Relaxed structures from a DFT study of the aqueous cleavage of the In-O bond of InF2(H2O)-OIn(OH)2(H2O) (a cluster model of In2O3) by HF; 3 further explicit waters

They can include metastable forms and fragments. Learned potentials proposed many of the starting structures.

The reactants' complex (3 F, 13 H, 2 In and 8 O atoms, singlet), relaxed in B3LYP-D4 in a continuum of water:
26
pbc="F F F"
O -2.766 2.634 -0.854
In -1.396 1.209 -0.373
O 0.036 2.464 0.783
O -2.541 -0.421 -1.401
O 0.278 0.54 -1.476
In 1.081 -1.433 -1.273
O 1.007 -2.613 0.422
F -0.755 -2.111 -2.084
F 2.191 -2.021 -2.875
F 2.039 1.136 1.46
O 2.854 -0.334 -0.418
O -1.715 0.063 1.439
O 0.489 -0.821 2.338
H -2.454 3.497 -0.539
H -0.344 2.866 1.581
H -1.898 -1.129 -1.723
H -3.023 -0.109 -2.184
H 0.288 -3.259 0.344
H 0.869 1.945 1.078
H 1.115 -0.092 2.094
H 2.568 0.268 0.352
H 0.985 1.204 -1.454
H -2.31 -0.695 1.313
H 0.692 -1.547 1.681
H 3.536 -0.928 -0.067
H -0.829 -0.312 1.837

The products' complex (3 F, 13 H, 2 In and 8 O atoms, singlet), relaxed in B3LYP-D4 in a continuum of water:
26
pbc="F F F"
O -2.221 0.18 -0.635
In -0.396 0.833 -1.625
O -0.73 2.674 -0.371
O -1.004 1.584 -3.426
O 1.592 0.914 -1.011
In 0.055 -0.014 2.392
O -1.71 -0.796 1.605
F 0.222 0.182 4.412
F -0.712 1.923 2.066
F 1.001 -1.891 2.284
O 1.862 0.787 1.477
O -0.119 -1.359 -2.009
O 1.405 -2.539 -0.231
H -2.841 0.914 -0.491
H -0.032 3.339 -0.49
H -0.569 1.099 -4.145
H -2.031 -0.243 0.313
H -1.644 -1.761 1.531
H -0.721 2.43 0.607
H 1.368 -3.505 -0.292
H 1.773 0.836 0.43
H 2.097 0.186 -1.406
H 0.434 -1.824 -1.301
H -0.956 -1.848 -2.067
H 2.636 0.228 1.657
H 1.243 -2.326 0.726

An intermediate (3 F, 13 H, 2 In and 8 O atoms, singlet), relaxed in B3LYP-D4 in a continuum of water:
26
pbc="F F F"
O 1.745 -0.992 -1.403
In 1.851 0.298 0.225
O 1.627 2.094 -1.145
O 3.493 1.155 1.091
O -0.143 0.622 0.89
In -1.74 -0.747 0.383
O -2.844 0.118 2.195
F -3.366 -1.983 0.133
F -2.552 0.772 -0.817
F -0.739 -2.151 1.607
O -0.737 -1.596 -1.418
O 1.734 -1.485 1.635
O -0.773 2.079 -2.244
H 1.995 -0.533 -2.22
H 0.71 2.112 -1.561
H 3.76 0.631 1.861
H -2.245 0.432 2.893
H -3.447 -0.508 2.63
H 1.74 2.946 -0.693
H -0.742 1.637 -3.106
H -0.816 -2.562 -1.467
H -0.415 1.531 0.688
H 2.293 -2.231 1.364
H 0.788 -1.829 1.656
H 0.271 -1.383 -1.461
H -1.447 1.575 -1.716
